Relaxed structures from a DFT study of Si on C's site in SiC (P63mc)

They can include metastable forms and reference structures, such as a clean host or a free molecule. Learned potentials proposed many of the starting structures, and made any amorphous part.

A periodic cell (C79Si81), relaxed in HSE06:
160
Lattice="-6.1558 10.6622 0 7.6948 -2.6655 -10.0772 -12.3116 -5.3311 0" pbc="T T T"
Si -0.001 -5.331 -10.073
Si -6.156 0.001 -10.076
Si 1.543 2.669 -10.076
C -6.192 -5.273 -8.189
C -3.037 -5.265 -8.186
C -7.698 -2.667 -8.193
C -4.619 -2.662 -8.188
C 1.509 -2.663 -8.192
C 4.537 -2.666 -8.192
C -1.531 -2.638 -8.192
C -9.2 -0.058 -8.188
C -6.15 -0.001 -8.186
C -3.078 -0.005 -8.189
C 0.005 0.008 -8.192
C 3.077 -0.001 -8.188
C -1.543 2.639 -8.193
Si -10.774 2.665 -8.21
C -7.616 2.668 -8.184
C -4.587 2.665 -8.19
C 1.542 2.668 -8.187
C -6.156 5.333 -8.184
C -3.086 5.327 -8.189
C -0.04 5.264 -8.19
Si -0.013 -3.55 -7.56
Si -6.176 -3.527 -7.558
Si -3.057 -3.512 -7.56
Si -7.679 -0.918 -7.557
Si -4.615 -0.89 -7.561
Si -1.531 -0.875 -7.562
Si 1.535 -0.887 -7.563
Si 4.613 -0.889 -7.551
Si -6.106 1.779 -7.556
Si -3.07 1.765 -7.56
Si 0.005 1.778 -7.563
Si 3.078 1.777 -7.56
Si -4.618 4.44 -7.558
Si -1.562 4.4 -7.563
Si 1.539 4.442 -7.55
Si -3.127 7.109 -7.562
Si -4.615 -5.978 -7.469
Si -9.023 1.66 -7.468
Si -7.69 4.446 -7.545
Si -0.214 6.986 -7.472
C -7.688 -6.225 -5.658
C -9.232 -3.553 -5.666
C -6.16 -3.549 -5.66
C -3.078 -3.546 -5.666
C -10.773 -0.878 -5.657
C -7.692 -0.894 -5.659
C -4.619 -0.891 -5.669
C -1.537 -0.884 -5.669
C 1.54 -0.889 -5.669
C -6.144 1.777 -5.659
C -3.076 1.774 -5.666
C 0.003 1.78 -5.669
C -7.698 4.441 -5.65
C -4.619 4.441 -5.662
C -1.545 4.437 -5.668
C -6.161 7.108 -5.666
C -3.086 7.106 -5.668
C -12.352 1.754 -5.601
C -9.193 1.757 -5.599
C -10.772 4.488 -5.6
Si -3.083 -0.004 -5.052
Si 3.083 -0.003 -5.05
Si -10.773 2.666 -5.055
Si -4.619 7.995 -5.05
Si -6.165 -5.317 -5.01
Si -7.696 -2.666 -5.034
Si -4.619 -2.664 -5.039
Si -1.543 -2.662 -5.049
Si -9.225 -0.014 -5.01
Si -6.154 -0.002 -5.039
Si 0.002 0.003 -5.049
Si -7.673 2.667 -5.01
Si -4.61 2.665 -5.037
Si -1.539 2.666 -5.049
Si 1.54 2.673 -5.05
Si -9.224 5.348 -5.011
Si -6.156 5.332 -5.038
Si -3.081 5.33 -5.041
Si -0.011 5.315 -5.013
Si -1.559 7.996 -5.013
C -9.223 -5.335 -3.167
C -10.77 -2.654 -3.167
C -6.158 -0.001 -3.15
C -3.091 -0.006 -3.171
C 0 0.001 -3.158
C -10.773 2.665 -3.155
C -1.539 2.675 -3.169
C -3.076 5.332 -3.152
C -7.704 7.991 -3.168
C -4.609 7.992 -3.169
C -7.697 -2.666 -3.145
C -4.619 -2.666 -3.15
C -12.314 -0.008 -3.133
C -9.233 -0.006 -3.131
C -13.859 2.669 -3.132
C -7.684 2.671 -3.131
C -4.614 2.667 -3.149
C -12.317 5.336 -3.131
C -9.227 5.336 -3.132
C -6.153 5.333 -3.149
Si -10.748 -4.428 -2.565
Si -1.566 0.901 -2.567
Si -6.157 8.858 -2.565
Si -7.696 -4.441 -2.511
Si -12.311 -1.783 -2.518
Si -9.233 -1.778 -2.511
Si -6.158 -1.777 -2.517
Si -3.08 -1.777 -2.527
Si -13.853 0.888 -2.513
Si -10.774 0.888 -2.516
Si -7.693 0.89 -2.514
Si -4.621 0.889 -2.522
Si -15.395 3.558 -2.518
Si -12.312 3.554 -2.515
Si -9.233 3.553 -2.517
Si -6.149 3.559 -2.51
Si -3.077 3.556 -2.522
Si -10.771 6.221 -2.513
Si -7.69 6.22 -2.514
Si -4.614 6.22 -2.523
C -10.732 -4.419 -0.692
C -1.58 0.91 -0.695
C -6.157 8.84 -0.694
C -12.311 -1.781 -0.623
C -9.232 -1.773 -0.62
C -6.158 -1.777 -0.623
C -13.852 0.889 -0.62
C -10.775 0.889 -0.623
C -7.695 0.892 -0.624
C -4.624 0.888 -0.628
C -15.392 3.557 -0.622
C -12.31 3.554 -0.621
C -9.235 3.551 -0.625
C -6.151 3.558 -0.619
C -3.078 3.556 -0.628
C -13.847 6.22 -0.619
C -10.769 6.221 -0.622
C -7.694 6.216 -0.623
C -4.614 6.22 -0.629
C -9.235 8.884 -0.629
Si -0.001 0 -0.284
Si -10.77 -2.661 -0.002
Si -12.313 0 0
Si -9.233 0.006 -0.002
Si -6.162 0.001 -0.002
Si -3.086 -0.002 -0.009
Si -10.773 2.664 0.001
Si -7.692 2.669 -0.002
Si -4.615 2.665 -0.001
Si -1.541 2.669 -0.005
Si -15.384 5.332 -0.001
Si -12.306 5.331 0
Si -9.233 5.326 -0.002
Si -3.079 5.331 -0.002
Si -10.775 7.996 0
Si -7.7 7.993 -0.007
Si -4.614 7.995 -0.005

A periodic cell (C79Si81, charge +1, net moment 1 μB), relaxed in HSE06:
160
Lattice="-6.1558 10.6622 0 7.6948 -2.6655 -10.0772 -12.3116 -5.3311 0" pbc="T T T"
Si 0.001 -5.332 -10.075
Si -3.077 -0.001 -10.076
Si 1.541 2.672 -10.074
C -6.183 -5.313 -8.197
C -3.045 -5.303 -8.193
C -7.699 -2.672 -8.194
C -4.619 -2.671 -8.19
C -1.536 -2.652 -8.193
C 1.505 -2.662 -8.192
C 4.526 -2.664 -8.192
C -9.21 -0.037 -8.187
C -6.148 -0.003 -8.186
C -3.077 -0.007 -8.189
C 0.001 0.006 -8.192
C 3.074 0.002 -8.188
Si -10.777 2.624 -8.233
C -1.539 2.647 -8.193
C -7.606 2.67 -8.185
C -4.583 2.665 -8.19
C 1.541 2.674 -8.186
C -6.154 5.332 -8.185
C -3.087 5.329 -8.189
C -0.031 5.286 -8.19
Si -0.012 -3.553 -7.558
Si -6.171 -3.525 -7.552
Si -3.061 -3.514 -7.555
Si -7.674 -0.913 -7.552
Si -4.613 -0.891 -7.559
Si -1.534 -0.879 -7.56
Si 1.531 -0.887 -7.562
Si -6.094 1.776 -7.554
Si -3.066 1.767 -7.559
Si 0.004 1.779 -7.561
Si 3.072 1.777 -7.558
Si -4.616 4.438 -7.556
Si -1.565 4.408 -7.559
Si -3.139 7.107 -7.56
Si 4.595 -0.895 -7.545
Si -7.672 4.441 -7.539
Si 1.536 4.447 -7.544
Si -4.611 -5.933 -7.443
Si -8.99 1.678 -7.442
Si -0.246 7.001 -7.449
C -7.693 -6.228 -5.657
C -9.234 -3.554 -5.666
C -6.159 -3.557 -5.662
C -3.079 -3.555 -5.666
C -10.773 -0.876 -5.655
C -7.691 -0.895 -5.659
C -4.62 -0.896 -5.669
C -1.539 -0.888 -5.668
C 1.538 -0.889 -5.668
C -6.143 1.774 -5.658
C -3.076 1.773 -5.667
C 0.002 1.78 -5.669
C -4.618 4.44 -5.661
C -1.546 4.439 -5.667
C -6.161 7.106 -5.665
C -3.089 7.106 -5.665
C -12.356 1.757 -5.594
C -9.189 1.758 -5.591
C -7.692 4.438 -5.648
C -10.771 4.473 -5.615
Si -3.084 -0.005 -5.053
Si 0 0.003 -5.051
Si -1.54 2.666 -5.051
Si -6.178 -5.323 -5.009
Si -7.699 -2.669 -5.033
Si -4.619 -2.667 -5.036
Si -1.54 -2.664 -5.047
Si -9.225 -0.019 -5.005
Si -6.152 -0.004 -5.036
Si 3.077 -0.002 -5.049
Si -10.773 2.65 -5.041
Si -7.664 2.667 -4.998
Si -4.608 2.665 -5.035
Si 1.538 2.672 -5.05
Si -9.21 5.342 -5.008
Si -6.15 5.333 -5.033
Si -3.082 5.33 -5.038
Si -0.013 5.311 -5.008
Si -4.621 7.996 -5.047
Si -1.567 7.996 -5.003
C -9.223 -5.335 -3.168
C -10.77 -2.653 -3.168
C -4.62 -2.668 -3.15
C -3.094 -0.006 -3.173
C -0.001 0.003 -3.156
C -10.773 2.664 -3.153
C -1.541 2.677 -3.17
C -7.705 7.991 -3.166
C -4.611 7.994 -3.165
C -7.695 -2.668 -3.147
C -12.315 -0.007 -3.131
C -9.232 -0.006 -3.13
C -6.159 -0.002 -3.149
C -13.86 2.668 -3.128
C -7.682 2.67 -3.126
C -4.615 2.667 -3.148
C -12.313 5.331 -3.135
C -9.229 5.332 -3.135
C -6.153 5.334 -3.146
C -3.078 5.333 -3.15
Si -10.745 -4.426 -2.573
Si -1.571 0.903 -2.576
Si -6.158 8.861 -2.568
Si -7.695 -4.442 -2.513
Si -12.312 -1.783 -2.523
Si -9.232 -1.779 -2.513
Si -6.157 -1.778 -2.517
Si -3.082 -1.777 -2.528
Si -13.854 0.887 -2.511
Si -10.774 0.885 -2.513
Si -7.692 0.889 -2.511
Si -4.622 0.889 -2.523
Si -15.396 3.559 -2.516
Si -12.313 3.551 -2.512
Si -9.231 3.551 -2.513
Si -6.147 3.56 -2.506
Si -3.079 3.557 -2.524
Si -10.771 6.221 -2.513
Si -7.69 6.22 -2.514
Si -4.615 6.221 -2.52
C -10.728 -4.417 -0.697
C -1.587 0.913 -0.701
C -6.158 8.849 -0.684
C -12.312 -1.781 -0.626
C -9.231 -1.775 -0.62
C -6.158 -1.777 -0.623
C -13.852 0.888 -0.619
C -10.775 0.888 -0.622
C -7.696 0.892 -0.622
C -4.626 0.89 -0.628
C -15.39 3.558 -0.621
C -12.31 3.553 -0.62
C -9.235 3.552 -0.623
C -6.152 3.561 -0.616
C -3.08 3.558 -0.627
C -13.844 6.22 -0.621
C -10.769 6.221 -0.623
C -7.694 6.221 -0.622
C -4.615 6.224 -0.624
C -9.238 8.887 -0.63
Si -0.002 0.022 -0.316
Si -10.769 -2.661 -0.02
Si -12.313 0 -0.005
Si -9.233 0.005 -0.004
Si -6.164 0.001 -0.002
Si -3.093 -0.002 -0.013
Si -16.924 2.669 -0.008
Si -13.848 2.666 0
Si -7.693 2.669 -0.001
Si -4.618 2.666 -0.001
Si -1.543 2.669 -0.024
Si -15.378 5.331 -0.006
Si -12.303 5.331 -0.001
Si -9.233 5.328 -0.003
Si -3.079 5.333 -0.006
Si -10.777 7.996 -0.002
Si -7.704 7.998 -0.009

A periodic cell (C79Si81), relaxed in HSE06:
160
Lattice="-6.1558 10.6622 0 7.6948 -2.6655 -10.0772 -12.3116 -5.3311 0" pbc="T T T"
Si -0.001 -5.331 -10.073
Si -6.155 0.001 -10.076
Si 1.543 2.669 -10.076
C -6.192 -5.274 -8.189
C -3.037 -5.265 -8.186
C -7.697 -2.667 -8.193
C -4.619 -2.662 -8.188
C 1.509 -2.664 -8.193
C 4.537 -2.666 -8.192
C -1.531 -2.639 -8.192
C -9.2 -0.059 -8.188
C -6.149 -0.001 -8.186
C -3.078 -0.006 -8.189
C 0.005 0.008 -8.193
C 3.077 -0.001 -8.189
C -1.543 2.638 -8.193
Si -10.774 2.665 -8.21
C -7.616 2.668 -8.184
C -4.587 2.665 -8.19
C 1.543 2.667 -8.187
C -6.155 5.333 -8.185
C -3.086 5.327 -8.189
C -0.039 5.264 -8.191
Si -0.013 -3.551 -7.56
Si -6.175 -3.527 -7.558
Si -3.056 -3.512 -7.561
Si -7.679 -0.918 -7.558
Si -4.614 -0.89 -7.561
Si -1.53 -0.875 -7.562
Si 1.536 -0.887 -7.564
Si 4.614 -0.889 -7.551
Si -6.106 1.779 -7.557
Si -3.069 1.765 -7.56
Si 0.006 1.778 -7.563
Si 3.079 1.777 -7.561
Si -4.618 4.44 -7.558
Si -1.562 4.4 -7.563
Si 1.539 4.442 -7.551
Si -3.127 7.108 -7.563
Si -4.614 -5.979 -7.469
Si -9.022 1.66 -7.469
Si -7.689 4.446 -7.545
Si -0.214 6.985 -7.472
C -7.687 -6.225 -5.658
C -9.232 -3.554 -5.666
C -6.16 -3.549 -5.66
C -3.078 -3.546 -5.666
C -10.772 -0.879 -5.657
C -7.691 -0.894 -5.66
C -4.619 -0.891 -5.669
C -1.536 -0.884 -5.669
C 1.541 -0.889 -5.67
C -6.144 1.776 -5.659
C -3.075 1.774 -5.667
C 0.003 1.78 -5.669
C -7.698 4.441 -5.65
C -4.618 4.441 -5.663
C -1.545 4.437 -5.668
C -6.161 7.108 -5.666
C -3.086 7.105 -5.668
C -12.351 1.754 -5.602
C -9.193 1.756 -5.599
C -10.771 4.488 -5.6
Si -3.082 -0.004 -5.052
Si 3.083 -0.003 -5.05
Si -10.772 2.665 -5.055
Si -4.618 7.995 -5.05
Si -6.164 -5.317 -5.01
Si -7.696 -2.666 -5.034
Si -4.619 -2.664 -5.04
Si -1.542 -2.662 -5.049
Si -9.225 -0.014 -5.011
Si -6.153 -0.002 -5.039
Si 0.003 0.003 -5.049
Si -7.673 2.667 -5.01
Si -4.61 2.665 -5.037
Si -1.539 2.665 -5.05
Si 1.541 2.672 -5.05
Si -9.223 5.348 -5.011
Si -6.156 5.332 -5.038
Si -3.08 5.329 -5.042
Si -0.01 5.315 -5.013
Si -1.558 7.996 -5.013
C -9.223 -5.335 -3.168
C -10.77 -2.654 -3.167
C -4.619 -2.666 -3.15
C -6.158 -0.001 -3.15
C -3.09 -0.006 -3.171
C 0.001 0.001 -3.158
C -10.773 2.665 -3.156
C -1.539 2.675 -3.169
C -3.076 5.332 -3.152
C -7.704 7.991 -3.168
C -4.608 7.992 -3.169
C -7.696 -2.666 -3.146
C -12.313 -0.009 -3.133
C -9.232 -0.006 -3.132
C -13.858 2.668 -3.132
C -7.684 2.671 -3.131
C -4.614 2.666 -3.15
C -12.316 5.335 -3.131
C -9.226 5.335 -3.133
C -6.152 5.333 -3.149
Si -10.747 -4.428 -2.565
Si -1.565 0.901 -2.567
Si -6.156 8.858 -2.566
Si -7.695 -4.441 -2.511
Si -12.311 -1.783 -2.518
Si -9.232 -1.778 -2.511
Si -6.157 -1.778 -2.517
Si -3.079 -1.778 -2.527
Si -13.852 0.887 -2.513
Si -10.773 0.888 -2.516
Si -7.693 0.889 -2.514
Si -4.62 0.888 -2.523
Si -15.394 3.558 -2.518
Si -12.311 3.554 -2.515
Si -9.233 3.553 -2.517
Si -6.148 3.559 -2.51
Si -3.076 3.556 -2.523
Si -10.771 6.221 -2.513
Si -7.69 6.22 -2.514
Si -4.614 6.22 -2.523
C -10.732 -4.419 -0.692
C -1.58 0.91 -0.695
C -6.156 8.84 -0.694
C -12.311 -1.781 -0.623
C -9.231 -1.774 -0.62
C -6.157 -1.777 -0.623
C -13.851 0.888 -0.621
C -10.774 0.889 -0.623
C -7.695 0.892 -0.624
C -4.623 0.888 -0.628
C -15.391 3.557 -0.623
C -12.31 3.553 -0.621
C -9.235 3.55 -0.625
C -6.151 3.558 -0.619
C -3.078 3.556 -0.629
C -13.846 6.22 -0.619
C -10.769 6.22 -0.622
C -7.693 6.216 -0.623
C -4.613 6.219 -0.629
C -9.235 8.884 -0.63
Si 0 0 -0.284
Si -10.77 -2.661 -0.002
Si -12.312 -0.001 0
Si -9.232 0.006 -0.002
Si -6.162 0 -0.002
Si -3.086 -0.002 -0.009
Si -10.772 2.664 0.001
Si -7.692 2.669 -0.003
Si -4.614 2.665 -0.001
Si -1.54 2.668 -0.006
Si -15.383 5.331 -0.001
Si -12.305 5.331 0
Si -9.233 5.325 -0.003
Si -3.078 5.331 -0.002
Si -10.775 7.996 -0.001
Si -7.699 7.992 -0.007
Si -4.614 7.995 -0.005
